Relaxed structures: P-421m BaTe3(001) on P4/nmm BaHfN2(001)

1 cell of BaTe3(001) on 4 of BaHfN2(001), with [100] along [100]; the film is strained by +3.5% and +3.5% in the plane and −1.8% along its normal. The learned potential PET-MAD placed the film on the substrate, for up to three pairs of terminations. DFT then relaxed up to 6 Å on each side of the interface, with the rest of the substrate held and the rest of the film rigid, and the same atoms of each slab alone.

The interface (34 Ba, 24 Hf, 48 N and 30 Te atoms), relaxed in r2SCAN+rVV10:
136
Lattice="8.2456 0 0 0 8.2456 0 0 0 60.48" pbc="T T F"
Ba 0.004 2.057 6.536
Ba 4.127 2.057 6.536
Ba 0.004 6.18 6.536
Ba 4.127 6.18 6.536
N 2.055 4.116 6.884
N 6.177 4.116 6.884
N 2.055 8.239 6.884
N 6.177 8.239 6.884
Hf 2.061 4.12 8.848
Hf 6.183 4.12 8.848
Hf 2.061 8.243 8.848
Hf 6.183 8.243 8.848
N 2.062 2.059 9.57
N 6.185 2.059 9.57
N 0 4.122 9.568
N 4.123 4.122 9.568
N 2.062 6.182 9.57
N 6.185 6.182 9.57
N 0 8.244 9.568
N 4.123 8.244 9.568
Hf 0.001 2.061 10.28
Hf 4.124 2.061 10.28
Hf 0.001 6.183 10.28
Hf 4.124 6.183 10.28
N 0 2.061 12.258
N 4.123 2.061 12.258
N 0 6.184 12.258
N 4.123 6.184 12.258
Ba 2.061 0 12.476
Ba 6.184 0 12.476
Ba 2.061 4.123 12.476
Ba 6.184 4.123 12.476
Ba 0 2.061 15.008
Ba 4.123 2.061 15.008
Ba 0 6.184 15.008
Ba 4.123 6.184 15.008
N 2.061 0 15.225
N 6.184 0 15.225
N 2.061 4.123 15.225
N 6.184 4.123 15.225
Hf 2.061 0 17.205
Hf 6.184 0 17.205
Hf 2.061 4.123 17.205
Hf 6.184 4.123 17.205
N 0 0 17.92
N 4.123 0 17.92
N 2.061 2.061 17.92
N 6.184 2.061 17.92
N 0 4.123 17.92
N 4.123 4.123 17.92
N 2.061 6.184 17.92
N 6.184 6.184 17.92
Hf 0 2.061 18.634
Hf 4.123 2.061 18.634
Hf 0 6.184 18.634
Hf 4.123 6.184 18.634
N 0 2.061 20.614
N 4.123 2.061 20.614
N 0 6.184 20.614
N 4.123 6.184 20.614
Ba 2.061 0 20.832
Ba 6.184 0 20.832
Ba 2.061 4.123 20.832
Ba 6.184 4.123 20.832
Ba 0 2.061 23.364
Ba 4.123 2.061 23.364
Ba 0 6.184 23.364
Ba 4.123 6.184 23.364
N 2.061 0 23.581
N 6.184 0 23.581
N 2.061 4.123 23.581
N 6.184 4.123 23.581
Hf 2.051 4.135 25.561
Hf 6.197 4.136 25.57
Hf 2.052 8.235 25.566
Hf 6.196 8.237 25.564
N 2.047 2.064 26.197
N 6.205 2.064 26.224
N 4.121 4.141 26.209
N 4.124 8.229 26.214
N 0.003 4.154 26.294
N 2.033 6.184 26.291
N 6.215 6.19 26.298
N 0 8.219 26.29
Hf 4.12 2.063 26.877
Hf 0.011 2.062 26.994
Hf 4.121 6.185 26.995
Hf 0.005 6.188 27.059
N 4.092 2.08 28.808
N 0 2.078 28.947
N 4.082 6.202 28.948
N 8.214 6.22 29.069
Ba 6.117 0.06 29.371
Ba 2.237 4.023 29.395
Ba 2.286 0.127 29.525
Ba 6.119 3.865 29.494
Te 0.01 6.128 31.135
Te 4.587 1.805 32.165
Te 1.635 6.816 33.813
Ba 6.557 8.081 34.126
Ba 2.853 3.51 34.427
Te 6.952 3.485 35
Te 5.36 5.398 36.359
Te 4.568 1.265 36.617
Te 0.478 1.99 36.57
Te 1.276 6.21 36.55
Te 2.96 7.855 38.177
Ba 2.955 3.738 38.755
Ba 7.081 7.858 38.752
Te 7.065 3.738 39.319
Te 4.629 1.25 40.936
Te 0.464 2.074 40.912
Te 5.444 5.408 40.923
Te 1.284 6.221 40.937
Te 2.96 7.855 42.524
Ba 2.955 3.738 43.102
Ba 7.081 7.858 43.1
Te 7.065 3.738 43.666
Te 4.629 1.25 45.283
Te 0.464 2.074 45.259
Te 5.444 5.408 45.27
Te 1.284 6.221 45.285
Te 2.96 7.855 46.871
Ba 2.955 3.738 47.449
Ba 7.081 7.858 47.447
Te 7.065 3.738 48.014
Te 4.657 1.321 49.622
Te 0.513 2.067 49.559
Te 5.398 5.422 49.572
Te 1.256 6.158 49.656
Te 2.97 7.86 51.08
Ba 7.073 7.866 51.85
Ba 2.948 3.744 51.855
Te 7.064 3.725 52.211
Te 0.434 2.135 53.849
Te 5.486 5.336 53.857

The strained slab of P-421m BaTe3(001) alone (10 Ba and 30 Te atoms), relaxed in r2SCAN+rVV10:
40
Lattice="8.2456 0 0 0 8.2456 0 0 0 34.56" pbc="T T F"
Te 4.467 1.277 6.52
Te 1.227 6.284 6.511
Te 2.858 7.887 8.095
Ba 2.85 3.791 8.457
Ba 7 7.933 8.458
Te 7.058 3.723 9.191
Te 5.362 5.406 10.628
Te 0.454 2.069 10.703
Te 4.541 1.271 10.799
Te 1.244 6.215 10.804
Te 2.906 7.856 12.361
Ba 2.902 3.739 12.939
Ba 7.028 7.859 12.937
Te 7.012 3.739 13.504
Te 4.575 1.251 15.121
Te 0.41 2.076 15.096
Te 5.391 5.41 15.107
Te 1.23 6.222 15.122
Te 2.906 7.856 16.709
Ba 2.902 3.739 17.286
Ba 7.028 7.859 17.284
Te 7.012 3.739 17.851
Te 0.41 2.076 19.443
Te 4.575 1.251 19.468
Te 5.391 5.41 19.454
Te 1.23 6.222 19.469
Te 2.906 7.856 21.056
Ba 2.902 3.739 21.634
Ba 7.028 7.859 21.631
Te 7.012 3.739 22.198
Te 0.459 2.068 23.744
Te 4.603 1.323 23.807
Te 5.345 5.424 23.756
Te 1.202 6.16 23.84
Te 2.916 7.861 25.264
Ba 2.894 3.745 26.039
Ba 7.019 7.867 26.034
Te 7.01 3.726 26.396
Te 0.38 2.137 28.033
Te 5.433 5.337 28.041
